Relaxed structures from a DFT study of these cases, among others:
- tetrakis(dimethylamido)hafnium adsorbed on a full inhibitor layer of 1,2,4-triazole (bound by triazole → C2H3N3*; 3.8 per nm²) on bare Ru(0001)
- the reaction Hf(NMe2)4 → C8H23HfN4* + H* (by C-H scission; Hf(NMe2)4 = tetrakis(dimethylamido)hafnium) at a full inhibitor layer of 1,2,4-triazole (bound by triazole → C2H3N3*; 3.8 per nm²) on bare Ru(0001)
- the reaction [C2H2N3]H* + Hf(NMe2)4 → [C2H2N3]Hf(NMe2)3* + HNMe2 (Hf(NMe2)4 = tetrakis(dimethylamido)hafnium) at a full inhibitor layer of 1,2,4-triazole (bound by triazole → C2H3N3*; 3.8 per nm²) on bare Ru(0001)
- the reaction Hf(NMe2)4 → Hf(NMe2)3* + NMe2* (Hf(NMe2)4 = tetrakis(dimethylamido)hafnium) at a full inhibitor layer of 1,2,4-triazole (bound by triazole → C2H3N3*; 3.8 per nm²) on bare Ru(0001)
- tetrakis(dimethylamido)hafnium adsorbed on a full inhibitor layer of 1,2,4-triazole (bound by triazole → C2H3N3*; 3.8 per nm²), less one molecule per cell, on bare Ru(0001)
- the reaction [C2H2N3]H* + Hf(NMe2)4 → [C2H2N3]Hf(NMe2)3* + HNMe2 (Hf(NMe2)4 = tetrakis(dimethylamido)hafnium) at a full inhibitor layer of 1,2,4-triazole (bound by triazole → C2H3N3*; 3.8 per nm²), less one molecule per cell, on bare Ru(0001)
- the reaction Hf(NMe2)4 → Hf(NMe2)3* + NMe2* (Hf(NMe2)4 = tetrakis(dimethylamido)hafnium) at a full inhibitor layer of 1,2,4-triazole (bound by triazole → C2H3N3*; 3.8 per nm²), less one molecule per cell, on bare Ru(0001)
- the reaction Hf(NMe2)4 → Hf(NMe2)4* (between the inhibitors; Hf(NMe2)4 = tetrakis(dimethylamido)hafnium) at a full inhibitor layer of 1,2,4-triazole (bound by triazole → C2H3N3*; 3.8 per nm²), less one molecule per cell, on bare Ru(0001)

They can include metastable forms and reference structures, such as a clean host or a free molecule. Learned potentials proposed many of the starting structures, and made any amorphous part.

A slab (C20H42HfN22Ru100), relaxed in r2SCAN+rVV10 with the first 50 atoms held:
185
Lattice="13.485 0 0 -6.7425 11.6784 0 0 0 30" pbc="T T F"
Ru 0 1.557 6
Ru 2.697 1.557 6
Ru 5.394 1.557 6
Ru 8.091 1.557 6
Ru 10.788 1.557 6
Ru -1.349 3.893 6
Ru 1.348 3.893 6
Ru 4.045 3.893 6
Ru 6.742 3.893 6
Ru 9.439 3.893 6
Ru -2.697 6.229 6
Ru 0 6.229 6
Ru 2.697 6.229 6
Ru 5.394 6.229 6
Ru 8.091 6.229 6
Ru -4.046 8.564 6
Ru -1.349 8.564 6
Ru 1.348 8.564 6
Ru 4.045 8.564 6
Ru 6.742 8.564 6
Ru -5.394 10.9 6
Ru -2.697 10.9 6
Ru 0 10.9 6
Ru 2.697 10.9 6
Ru 5.394 10.9 6
Ru 1.348 0.779 8.126
Ru 4.045 0.779 8.126
Ru 6.742 0.779 8.126
Ru 9.439 0.779 8.126
Ru 12.136 0.779 8.126
Ru 0 3.114 8.126
Ru 2.697 3.114 8.126
Ru 5.394 3.114 8.126
Ru 8.091 3.114 8.126
Ru 10.788 3.114 8.126
Ru -1.349 5.45 8.126
Ru 1.348 5.45 8.126
Ru 4.045 5.45 8.126
Ru 6.742 5.45 8.126
Ru 9.439 5.45 8.126
Ru -2.697 7.786 8.126
Ru 0 7.786 8.126
Ru 2.697 7.786 8.126
Ru 5.394 7.786 8.126
Ru 8.091 7.786 8.126
Ru -4.046 10.121 8.126
Ru -1.349 10.121 8.126
Ru 1.348 10.121 8.126
Ru 4.045 10.121 8.126
Ru 6.742 10.121 8.126
Ru -0.003 1.552 10.227
Ru 10.774 1.563 10.238
Ru -1.364 3.872 10.243
Ru 1.344 3.901 10.224
Ru 4.04 3.905 10.239
Ru 6.739 3.902 10.247
Ru 0.007 6.239 10.23
Ru 5.399 6.236 10.239
Ru 2.709 6.257 10.245
Ru 4.051 8.545 10.239
Ru -1.363 8.575 10.24
Ru -0.01 10.907 10.246
Ru 2.682 10.911 10.243
Ru 5.394 10.899 10.229
Ru 5.397 1.544 10.275
Ru 8.069 1.548 10.267
Ru 2.7 1.551 10.254
Ru 9.448 3.882 10.26
Ru -2.682 6.227 10.258
Ru 8.096 6.242 10.251
Ru -4.048 8.56 10.251
Ru 1.367 8.569 10.264
Ru 6.738 8.562 10.269
Ru -5.38 10.885 10.255
Ru -2.69 10.903 10.254
Ru 1.334 0.734 12.267
Ru 9.421 0.731 12.327
Ru 12.109 0.812 12.276
Ru 0.007 3.119 12.301
Ru 2.664 3.116 12.252
Ru 8.086 3.126 12.274
Ru 5.375 3.166 12.272
Ru -1.294 5.411 12.289
Ru 1.325 5.42 12.272
Ru 9.46 5.424 12.275
Ru 4.057 5.453 12.327
Ru 6.79 5.495 12.296
Ru 8.091 7.729 12.34
Ru -2.658 7.797 12.317
Ru -0.02 7.811 12.261
Ru -4.061 10.079 12.348
Ru 1.321 10.146 12.287
Ru 4.026 10.109 12.261
Ru -1.333 10.15 12.281
Ru 6.759 10.181 12.299
Ru 3.987 0.805 12.382
Ru 6.692 0.855 12.43
Ru 10.748 3.118 12.37
Ru 2.622 7.774 12.404
Ru 5.345 7.847 12.366
N 0.415 4.557 13.867
N 7.51 6.616 14.139
N 2.14 2.95 14.25
N -6.253 11.165 14.22
N 9.212 0.106 14.297
N 12.21 0.939 14.315
N 6.822 1.449 14.34
N 5.47 3.37 14.326
N 9.281 5.169 14.322
N -0.06 7.738 14.302
N -2.339 7.984 14.333
N 5.347 8.17 14.343
N 3.965 10.046 14.311
N 3.505 1.094 14.42
N 10.656 3.276 14.369
N 4.242 5.307 14.366
N 2.276 7.561 14.359
N -4.266 9.926 14.357
C 0.889 3.501 14.516
H 6.737 7.105 14.633
H 8.471 0.607 14.807
H 11.631 1.63 14.81
C 13.118 0.263 14.928
C 6.258 2.426 14.946
C 8.294 5.835 14.881
H 3.835 6.068 14.91
H -3.124 8.39 14.855
C -5.256 10.478 14.92
C 2.657 1.933 14.958
C 9.994 4.167 14.985
C 4.903 4.381 14.997
C 1.15 7.578 14.952
C -1.203 7.899 14.967
C 4.695 9.072 14.96
C 3.148 10.874 14.95
H 3.809 0.364 15.056
H 0.331 3.093 15.367
H -0.834 10.54 15.611
H 13.247 0.326 16.014
H 2.336 1.801 15.997
H 6.387 2.555 16.034
H 8.087 5.713 15.95
H 1.076 7.435 16.043
H -5.384 10.457 16.016
H 3.033 10.776 16.034
H 9.929 4.193 16.083
H 5.013 4.413 16.085
H -1.17 7.996 16.055
H 4.692 9.127 16.059
H -0.802 5.374 16.428
H 0.684 10.062 16.365
C -0.258 10.588 16.552
H -0.023 11.649 16.717
H -2.918 6.627 16.763
H -2.905 10.463 16.928
H 2.352 8.951 17.151
C -0.638 5.468 17.515
H 3.232 7.498 17.602
H 0.44 5.455 17.694
N -0.975 10.007 17.669
C -2.658 6.715 17.829
C -2.276 10.628 17.82
H 4.554 0.039 17.963
H -1.075 4.574 17.986
N -1.224 6.682 18.044
C 2.717 8.383 18.009
H -3.09 7.652 18.202
H -3.162 5.891 18.36
H 3.475 8.996 18.523
H -2.805 10.223 18.688
Hf -0.367 8.384 18.765
N 1.635 8.016 18.894
H 2.622 6.326 19.698
C 2.123 7.25 20.027
H 2.849 7.821 20.625
N -1.213 8.546 20.606
H 1.299 6.967 20.689
H -0.583 10.555 20.652
H -1.982 6.62 20.865
C -1.089 9.82 21.288
C -1.894 7.56 21.412
H -2.072 10.24 21.551
H -2.907 7.891 21.688
H -0.51 9.734 22.22
H -1.357 7.358 22.352

A slab (C20H42HfN22Ru100), relaxed in r2SCAN+rVV10 with the first 50 atoms held:
185
Lattice="13.485 0 0 -6.7425 11.6784 0 0 0 30" pbc="T T F"
Ru 0 1.557 6
Ru 2.697 1.557 6
Ru 5.394 1.557 6
Ru 8.091 1.557 6
Ru 10.788 1.557 6
Ru -1.349 3.893 6
Ru 1.348 3.893 6
Ru 4.045 3.893 6
Ru 6.742 3.893 6
Ru 9.439 3.893 6
Ru -2.697 6.229 6
Ru 0 6.229 6
Ru 2.697 6.229 6
Ru 5.394 6.229 6
Ru 8.091 6.229 6
Ru -4.046 8.564 6
Ru -1.349 8.564 6
Ru 1.348 8.564 6
Ru 4.045 8.564 6
Ru 6.742 8.564 6
Ru -5.394 10.9 6
Ru -2.697 10.9 6
Ru 0 10.9 6
Ru 2.697 10.9 6
Ru 5.394 10.9 6
Ru 1.348 0.779 8.126
Ru 4.045 0.779 8.126
Ru 6.742 0.779 8.126
Ru 9.439 0.779 8.126
Ru 12.136 0.779 8.126
Ru 0 3.114 8.126
Ru 2.697 3.114 8.126
Ru 5.394 3.114 8.126
Ru 8.091 3.114 8.126
Ru 10.788 3.114 8.126
Ru -1.349 5.45 8.126
Ru 1.348 5.45 8.126
Ru 4.045 5.45 8.126
Ru 6.742 5.45 8.126
Ru 9.439 5.45 8.126
Ru -2.697 7.786 8.126
Ru 0 7.786 8.126
Ru 2.697 7.786 8.126
Ru 5.394 7.786 8.126
Ru 8.091 7.786 8.126
Ru -4.046 10.121 8.126
Ru -1.349 10.121 8.126
Ru 1.348 10.121 8.126
Ru 4.045 10.121 8.126
Ru 6.742 10.121 8.126
Ru -0.009 1.548 10.224
Ru 10.776 1.562 10.24
Ru -1.368 3.874 10.239
Ru 1.342 3.902 10.222
Ru 4.04 3.906 10.241
Ru 6.739 3.9 10.246
Ru 0.007 6.239 10.232
Ru 5.4 6.233 10.242
Ru 2.712 6.253 10.243
Ru 4.048 8.542 10.233
Ru -1.365 8.574 10.241
Ru 2.68 10.909 10.242
Ru 5.395 10.898 10.226
Ru 5.392 1.549 10.268
Ru 8.072 1.546 10.266
Ru 2.7 1.555 10.255
Ru 9.45 3.883 10.258
Ru -2.682 6.228 10.259
Ru 8.097 6.239 10.251
Ru -4.048 8.561 10.255
Ru 1.367 8.571 10.264
Ru 6.742 8.563 10.263
Ru -5.379 10.882 10.256
Ru -2.694 10.903 10.254
Ru -0.009 10.903 10.251
Ru 9.41 0.732 12.324
Ru 1.335 0.755 12.251
Ru 12.1 0.795 12.282
Ru 0 3.107 12.298
Ru 2.661 3.119 12.252
Ru 8.089 3.126 12.268
Ru 5.377 3.158 12.275
Ru -1.288 5.408 12.298
Ru 1.325 5.424 12.274
Ru 4.062 5.446 12.334
Ru 9.463 5.42 12.275
Ru 6.79 5.487 12.297
Ru 8.092 7.721 12.342
Ru -2.654 7.794 12.322
Ru -0.017 7.817 12.258
Ru -1.342 10.141 12.281
Ru 4.028 10.094 12.255
Ru 1.343 10.18 12.331
Ru 6.756 10.184 12.3
Ru 3.975 0.803 12.373
Ru 6.668 0.855 12.402
Ru 10.745 3.11 12.371
Ru 2.626 7.761 12.401
Ru 5.351 7.838 12.355
Ru -4.073 10.076 12.356
N 0.364 4.561 13.833
N 7.538 6.625 14.145
N 2.101 11.337 14.137
N 2.076 2.935 14.237
N 12.158 0.853 14.328
N 5.448 3.3 14.333
N 9.297 5.163 14.322
N -0.048 7.776 14.298
N -2.327 8.017 14.337
N 5.356 8.13 14.346
N 3.919 9.954 14.299
N 7.113 10.994 14.268
N 3.42 1.059 14.402
N 6.704 1.316 14.356
N 10.651 3.253 14.371
N 4.254 5.263 14.373
N 2.282 7.533 14.354
N -4.303 9.9 14.364
C 0.796 3.458 14.454
H 6.758 7.105 14.639
H 8.102 0.163 14.653
H 11.611 1.567 14.822
H -3.116 8.428 14.849
C 2.552 1.888 14.93
C 8.314 5.835 14.882
H 3.846 6.018 14.925
C 1.158 7.609 14.948
C -5.323 10.377 14.946
C 2.946 10.613 14.876
C 13.041 0.145 14.952
H 3.677 0.298 15.022
C 6.162 2.302 14.965
C 10 4.154 14.984
C 4.882 4.312 15.003
C -1.188 7.955 14.97
C 4.692 9.012 14.965
H 0.208 3.033 15.273
H 2.182 1.72 15.947
H 8.102 5.705 15.949
H 13.181 0.234 16.035
H 1.072 7.505 16.041
H -5.426 10.348 16.045
H 2.802 10.541 15.957
H 6.246 2.399 16.059
H 9.936 4.184 16.083
H 4.958 4.324 16.095
H -0.826 5.447 16.111
H -1.135 8.082 16.054
H 4.685 9.08 16.063
H -0.527 10.356 16.142
H 1.62 5.237 16.504
H -2.715 9.441 16.942
C -0.957 5.49 17.202
H 0.872 10.243 17.225
C -0.217 10.348 17.202
H -1.846 6.099 17.409
H 2.533 8.312 17.359
H -1.176 4.466 17.544
C 1.394 5.246 17.582
H -0.461 11.341 17.61
H 1.267 4.198 17.898
N 0.21 6.028 17.879
N -0.853 9.287 17.957
C -2.293 9.447 17.962
H 2.264 5.648 18.109
C 2.977 8.55 18.333
H 3.327 9.594 18.289
H 3.868 7.911 18.436
H -2.591 10.405 18.418
H -2.773 8.645 18.531
Hf 0.147 7.771 18.935
N 2.036 8.342 19.414
H -1.282 5.33 20.429
N -0.927 7.382 20.606
C 2.619 8.632 20.705
H 2.961 9.676 20.772
H 3.491 7.993 20.907
H -0.784 9.437 21.04
C -1.517 6.159 21.099
H -2.612 6.24 21.174
C -1.227 8.521 21.451
H 1.89 8.463 21.5
H -2.311 8.694 21.535
H -1.143 5.903 22.101
H -0.832 8.392 22.469

A slab (C20H42HfN22Ru100), relaxed in r2SCAN+rVV10 with the first 50 atoms held:
185
Lattice="13.485 0 0 -6.7425 11.6784 0 0 0 30" pbc="T T F"
Ru 0 1.557 6
Ru 2.697 1.557 6
Ru 5.394 1.557 6
Ru 8.091 1.557 6
Ru 10.788 1.557 6
Ru -1.349 3.893 6
Ru 1.348 3.893 6
Ru 4.045 3.893 6
Ru 6.742 3.893 6
Ru 9.439 3.893 6
Ru -2.697 6.229 6
Ru 0 6.229 6
Ru 2.697 6.229 6
Ru 5.394 6.229 6
Ru 8.091 6.229 6
Ru -4.046 8.564 6
Ru -1.349 8.564 6
Ru 1.348 8.564 6
Ru 4.045 8.564 6
Ru 6.742 8.564 6
Ru -5.394 10.9 6
Ru -2.697 10.9 6
Ru 0 10.9 6
Ru 2.697 10.9 6
Ru 5.394 10.9 6
Ru 1.348 0.779 8.126
Ru 4.045 0.779 8.126
Ru 6.742 0.779 8.126
Ru 9.439 0.779 8.126
Ru 12.136 0.779 8.126
Ru 0 3.114 8.126
Ru 2.697 3.114 8.126
Ru 5.394 3.114 8.126
Ru 8.091 3.114 8.126
Ru 10.788 3.114 8.126
Ru -1.349 5.45 8.126
Ru 1.348 5.45 8.126
Ru 4.045 5.45 8.126
Ru 6.742 5.45 8.126
Ru 9.439 5.45 8.126
Ru -2.697 7.786 8.126
Ru 0 7.786 8.126
Ru 2.697 7.786 8.126
Ru 5.394 7.786 8.126
Ru 8.091 7.786 8.126
Ru -4.046 10.121 8.126
Ru -1.349 10.121 8.126
Ru 1.348 10.121 8.126
Ru 4.045 10.121 8.126
Ru 6.742 10.121 8.126
Ru 0.003 1.548 10.221
Ru 8.08 1.562 10.25
Ru 10.776 1.565 10.231
Ru -1.367 3.874 10.24
Ru 1.34 3.901 10.22
Ru 4.032 3.904 10.23
Ru 6.743 3.9 10.241
Ru 0 6.247 10.226
Ru 5.399 6.236 10.233
Ru 8.097 6.245 10.248
Ru 2.706 6.261 10.231
Ru 4.054 8.544 10.238
Ru -1.367 8.581 10.247
Ru -0.015 10.905 10.248
Ru 2.686 10.905 10.234
Ru 5.399 10.892 10.227
Ru 5.389 1.545 10.268
Ru 2.699 1.556 10.251
Ru 9.443 3.877 10.254
Ru -2.683 6.237 10.262
Ru -4.044 8.564 10.28
Ru 1.36 8.566 10.259
Ru 6.742 8.563 10.273
Ru -5.373 10.88 10.263
Ru -2.694 10.905 10.279
Ru 1.345 0.73 12.265
Ru 9.442 0.714 12.305
Ru 12.122 0.805 12.258
Ru -0.002 3.105 12.288
Ru 2.647 3.134 12.257
Ru 8.056 3.091 12.317
Ru 5.36 3.186 12.258
Ru -1.295 5.4 12.284
Ru 1.314 5.432 12.252
Ru 9.454 5.409 12.265
Ru 4.035 5.46 12.307
Ru 6.786 5.495 12.281
Ru 8.086 7.725 12.347
Ru -0.025 7.822 12.285
Ru -1.326 10.145 12.311
Ru 1.335 10.136 12.267
Ru 4.028 10.105 12.258
Ru 6.778 10.169 12.305
Ru 3.961 0.85 12.43
Ru 6.758 0.882 12.4
Ru 10.747 3.112 12.364
Ru -2.666 7.761 12.359
Ru 2.618 7.776 12.386
Ru 5.351 7.842 12.364
Ru -4.024 10.07 12.409
H 5.394 0.056 13.274
N 0.318 4.605 13.814
N 7.302 1.975 14.13
N 7.501 6.595 14.124
N -6.212 11.166 14.228
N 9.334 0.197 14.309
N 12.239 0.942 14.287
N 2.054 3.035 14.252
N 5.527 3.506 14.308
N 9.271 5.135 14.306
N -0.045 7.586 14.341
N 2.302 7.551 14.346
N 5.337 8.159 14.345
N 3.964 10.045 14.313
N 3.449 1.217 14.436
N 10.669 3.257 14.369
N 4.193 5.36 14.356
N -2.34 7.461 14.417
C 0.777 3.544 14.476
H -1.45 9.533 14.515
H 6.719 7.065 14.622
N -4.163 9.999 14.596
H 8.711 0.843 14.808
H 11.651 1.636 14.772
C 6.6 2.84 14.798
C 8.249 5.763 14.848
C 13.138 0.282 14.917
H 3.761 6.127 14.876
H 0.118 10.48 14.915
C 2.59 2.044 14.976
C 9.986 4.137 14.977
C 4.931 4.508 14.987
H -3.127 7.195 15.003
C -1.17 7.312 14.997
C 1.194 7.453 14.958
C 4.676 9.057 14.959
C -5.231 10.58 14.992
C 3.211 10.928 14.963
H 3.812 0.525 15.086
C -0.952 10.332 15.063
H 0.205 3.131 15.313
H 6.891 3.089 15.834
H 7.979 5.559 15.886
H 13.262 0.379 15.999
H 2.289 1.913 16.022
H -1.111 6.977 16.036
H 1.157 7.234 16.036
N -1.618 10.967 15.972
H 9.905 4.164 16.074
H 5.113 4.594 16.064
H 4.651 9.097 16.06
H -5.445 10.707 16.072
H 3.112 10.845 16.051
H 6.786 0.56 16.222
H 7.093 8.734 16.437
C 5.867 0.277 16.741
Hf -3.438 9.717 16.746
H 5.257 1.171 16.887
H 7.041 7.057 16.928
H -0.093 9.11 16.93
N -4.545 7.987 17.161
C 7.487 8.032 17.175
H 8.949 5.909 17.572
H -0.628 11.546 17.724
H 7.135 10.717 17.768
H -3.013 6.751 17.897
C 9.386 6.85 17.939
C -0.485 8.874 17.919
N -1.903 9.111 18.007
N -4.283 11.12 18.014
H -0.233 7.82 18.125
H 0.773 0.712 18.228
H 7.093 8.306 18.168
C -5.673 11.336 18.359
H 0.071 9.47 18.662
H 3.139 1.284 18.812
H -2.408 11.654 18.816
C 3.279 0.199 18.945
H 9.091 6.926 18.998
C -2.32 8.9 19.388
H -5.862 11.085 19.414
H -3.393 9.059 19.508
H -2.091 7.882 19.732
H -3.728 11.647 19.988
H -1.798 9.594 20.064

A slab (C20H42HfN22Ru100), relaxed in r2SCAN+rVV10 with the first 50 atoms held:
185
Lattice="13.485 0 0 -6.7425 11.6784 0 0 0 30" pbc="T T F"
Ru 0 1.557 6
Ru 2.697 1.557 6
Ru 5.394 1.557 6
Ru 8.091 1.557 6
Ru 10.788 1.557 6
Ru -1.349 3.893 6
Ru 1.348 3.893 6
Ru 4.045 3.893 6
Ru 6.742 3.893 6
Ru 9.439 3.893 6
Ru -2.697 6.229 6
Ru 0 6.229 6
Ru 2.697 6.229 6
Ru 5.394 6.229 6
Ru 8.091 6.229 6
Ru -4.046 8.564 6
Ru -1.349 8.564 6
Ru 1.348 8.564 6
Ru 4.045 8.564 6
Ru 6.742 8.564 6
Ru -5.394 10.9 6
Ru -2.697 10.9 6
Ru 0 10.9 6
Ru 2.697 10.9 6
Ru 5.394 10.9 6
Ru 1.348 0.779 8.126
Ru 4.045 0.779 8.126
Ru 6.742 0.779 8.126
Ru 9.439 0.779 8.126
Ru 12.136 0.779 8.126
Ru 0 3.114 8.126
Ru 2.697 3.114 8.126
Ru 5.394 3.114 8.126
Ru 8.091 3.114 8.126
Ru 10.788 3.114 8.126
Ru -1.349 5.45 8.126
Ru 1.348 5.45 8.126
Ru 4.045 5.45 8.126
Ru 6.742 5.45 8.126
Ru 9.439 5.45 8.126
Ru -2.697 7.786 8.126
Ru 0 7.786 8.126
Ru 2.697 7.786 8.126
Ru 5.394 7.786 8.126
Ru 8.091 7.786 8.126
Ru -4.046 10.121 8.126
Ru -1.349 10.121 8.126
Ru 1.348 10.121 8.126
Ru 4.045 10.121 8.126
Ru 6.742 10.121 8.126
Ru 0.002 1.545 10.22
Ru 10.777 1.564 10.234
Ru -1.368 3.878 10.235
Ru 1.34 3.902 10.215
Ru 4.035 3.903 10.229
Ru 6.743 3.897 10.24
Ru -0.002 6.249 10.224
Ru 5.401 6.236 10.232
Ru 8.097 6.244 10.249
Ru 2.709 6.26 10.228
Ru 4.056 8.545 10.237
Ru -1.368 8.582 10.249
Ru -0.015 10.904 10.247
Ru 2.685 10.905 10.236
Ru 5.4 10.891 10.231
Ru 5.39 1.543 10.271
Ru 2.701 1.557 10.252
Ru 8.079 1.558 10.252
Ru 9.443 3.876 10.258
Ru -2.684 6.24 10.263
Ru -4.044 8.565 10.286
Ru 1.36 8.567 10.258
Ru 6.744 8.563 10.275
Ru -5.373 10.879 10.267
Ru -2.698 10.905 10.282
Ru 2.646 3.139 12.248
Ru 1.313 5.439 12.241
Ru 1.348 0.74 12.261
Ru 9.443 0.712 12.309
Ru 12.123 0.8 12.264
Ru -0.005 3.102 12.281
Ru 8.059 3.088 12.313
Ru 5.362 3.182 12.261
Ru -1.292 5.402 12.286
Ru 9.458 5.41 12.269
Ru 4.039 5.456 12.306
Ru 6.786 5.489 12.28
Ru -0.026 7.829 12.285
Ru -1.331 10.147 12.306
Ru 1.336 10.135 12.27
Ru 4.028 10.1 12.26
Ru 6.78 10.173 12.315
Ru 3.957 0.845 12.43
Ru 6.754 0.879 12.409
Ru 10.749 3.109 12.367
Ru 8.086 7.72 12.353
Ru -2.664 7.77 12.368
Ru 2.62 7.774 12.377
Ru 5.352 7.839 12.361
Ru -4.032 10.063 12.424
H 5.386 0.056 13.288
N 0.288 4.628 13.79
N 7.495 6.576 14.124
N 7.269 1.919 14.163
N 2.023 3.056 14.223
N 9.319 0.17 14.309
N 12.235 0.917 14.295
N 5.515 3.477 14.313
N 9.274 5.126 14.309
N 2.309 7.507 14.332
N -0.041 7.583 14.345
N 5.33 8.139 14.343
N 3.958 10.025 14.314
N -6.249 11.099 14.261
N 3.393 1.215 14.435
N 10.663 3.24 14.371
C 0.739 3.557 14.443
N 4.197 5.342 14.353
N -2.341 7.491 14.451
H -1.359 9.638 14.533
H 6.704 7.035 14.617
N -4.197 9.949 14.627
H 8.681 0.807 14.806
H 11.645 1.61 14.779
C 6.567 2.786 14.822
C 8.239 5.738 14.845
C 13.108 0.23 14.934
C 2.523 2.051 14.946
H 3.762 6.112 14.869
C 1.205 7.393 14.944
C 9.981 4.12 14.979
C 4.922 4.482 14.988
H -3.101 7.076 14.986
C -1.155 7.27 14.992
C 4.668 9.034 14.959
C -5.266 10.534 15.037
H 0.114 10.681 15.028
C 3.197 10.901 14.962
H 3.707 0.5 15.084
C -0.938 10.424 15.162
H 0.162 3.134 15.271
H 6.842 3.024 15.865
H 7.956 5.512 15.874
H 13.213 0.31 16.022
H 2.158 1.923 15.967
H -1.087 6.843 15.995
H 1.173 7.109 16.005
H 3.093 10.813 16.049
H 9.89 4.139 16.076
H 5.093 4.564 16.067
H 4.641 9.071 16.06
H -5.466 10.654 16.119
N -1.664 10.928 16.098
H 7.16 8.592 16.334
H -0.002 8.935 16.709
Hf -3.363 9.384 16.687
H 6.789 0.283 16.795
H 5.277 1.206 16.827
H 6.976 6.937 16.886
C 5.713 0.215 16.982
H 3.172 0.69 17.148
C 7.464 7.895 17.116
N 8.912 7.764 17.19
H 8.775 5.706 17.678
C -0.326 8.708 17.722
H 1.573 0.831 17.899
N -1.76 8.74 17.86
C 2.575 0.375 18.001
H -3.148 6.47 18.03
C 9.258 6.633 18.025
H 0.087 7.719 17.981
H -1.212 11.599 18.018
H 7.03 8.234 18.069
N -4.238 10.616 18.088
H 0.157 9.43 18.403
H 3.033 0.819 18.899
H 8.927 6.769 19.069
H -6.012 10.673 19.235
C -2.064 8.572 19.273
C -4.996 10.247 19.263
H -5.093 9.167 19.351
H -3.134 8.542 19.461
H -1.636 7.637 19.665
H -1.643 9.397 19.87
H -4.519 10.621 20.182
